Relaxed surfaces of CeHf3O8 (P-1)

Miller indices refer to the conventional cell with roughly a = 5.3 Å, b = 5.5 Å, c = 10.5 Å, alpha = 89.7°, beta = 89.1°, gamma = 81.4°. A slab's termination, or an adsorbate's site, needn't be the most stable one. Unless it was free, the lattice is the bulk crystal's, which may come from another functional.

A (102) slab (6 Ce, 18 Hf and 48 O atoms), relaxed in r2SCAN:
72
Lattice="5.4286 0 0 -1.3014 14.5769 0 0 0 25.2548" pbc="T T F"
O 2.585 6.438 7.938
O 0.034 6.489 7.919
O 3.565 2.105 8
O -0.131 9.724 7.996
O -0.487 13.785 7.951
O 2.094 13.77 7.955
Ce 0.784 11.885 8.101
O 1.035 2.797 8.168
O 2.424 9.898 8.187
Hf 1.298 4.83 8.345
Hf 1.202 8.17 8.386
Hf 2.067 0.792 8.467
O 4.368 11.764 9.388
Hf 3.978 6.359 9.497
Hf 3.433 13.586 9.516
Hf 3.902 9.806 9.556
Ce 4.699 2.543 9.65
O -0.172 4.73 9.661
O 2.568 4.719 9.86
O 2.616 8.033 9.892
O -0.181 8.079 9.937
O 1.704 12.138 9.915
O 0.595 0.69 10.009
O 3.233 0.658 10.143
O 3.003 10.204 11.503
O 0.947 2.914 11.593
O 3.726 6.129 11.648
O 0.232 10.275 11.572
O 3.268 13.174 11.57
O 3.572 2.829 11.666
Ce 1.437 8.401 11.842
Hf 2.159 1.177 11.912
Hf 2.176 4.591 11.951
O 1.025 6.248 11.999
Hf 1.542 11.869 11.998
O 0.65 13.694 12.097
O -0.361 8.21 13.157
O 0.564 1.079 13.255
Hf 4.842 2.736 13.304
Hf 4.86 6.15 13.343
Hf 4.174 10.035 13.257
Ce -1.148 13.503 13.412
O 3.292 1.198 13.606
O 3.447 4.498 13.589
O 0.643 4.413 13.662
O 2.449 8.73 13.684
O 0.056 11.629 13.682
O 2.714 11.7 13.752
O 3.786 6.67 15.112
O 0.994 6.638 15.246
O 4.012 9.766 15.34
O 0.469 13.825 15.318
O 4.45 2.608 15.395
O 3.1 13.871 15.363
O 1.762 2.597 15.594
Ce 2.319 4.784 15.604
Hf 2.284 8.318 15.738
Hf 1.814 12.098 15.699
Hf 3.041 0.968 15.757
O 1.349 10.14 15.867
Hf -0.477 6.535 16.787
Hf 0.291 2.497 16.91
Hf -0.914 13.734 16.869
O 0.554 4.53 17.087
O 3.293 12.006 17.068
Ce -0.496 10.019 17.154
O 1.556 0.838 17.335
O 4.433 0.889 17.317
O 3.453 5.222 17.255
O 0.775 8.119 17.303
O 3.623 8.134 17.3
O 0.419 12.18 17.259
